Relaxed crystal structures

AcFeO3 (Pnma), relaxed in PBE+U:
{"group": "Pnma", "cell": {"a": 5.678, "b": 8.03, "c": 5.712}, "sites": [["Ac", "4c", 0.016, 0.25, 0.4959], ["Fe", "4a", 0, 0, 0], ["O", "4c", 0.4928, 0.25, 0.5609], ["O", "8d", 0.2314, 0.5326, 0.7319]]}

LaFeO3 (Pnma), relaxed in PBE+U:
{"group": "Pnma", "cell": {"a": 5.665, "b": 7.928, "c": 5.582}, "sites": [["La", "4c", 0.041, 0.25, 0.4908], ["Fe", "4a", 0, 0, 0], ["O", "4c", 0.4785, 0.25, 0.5825], ["O", "8d", 0.2107, 0.5442, 0.7114]]}
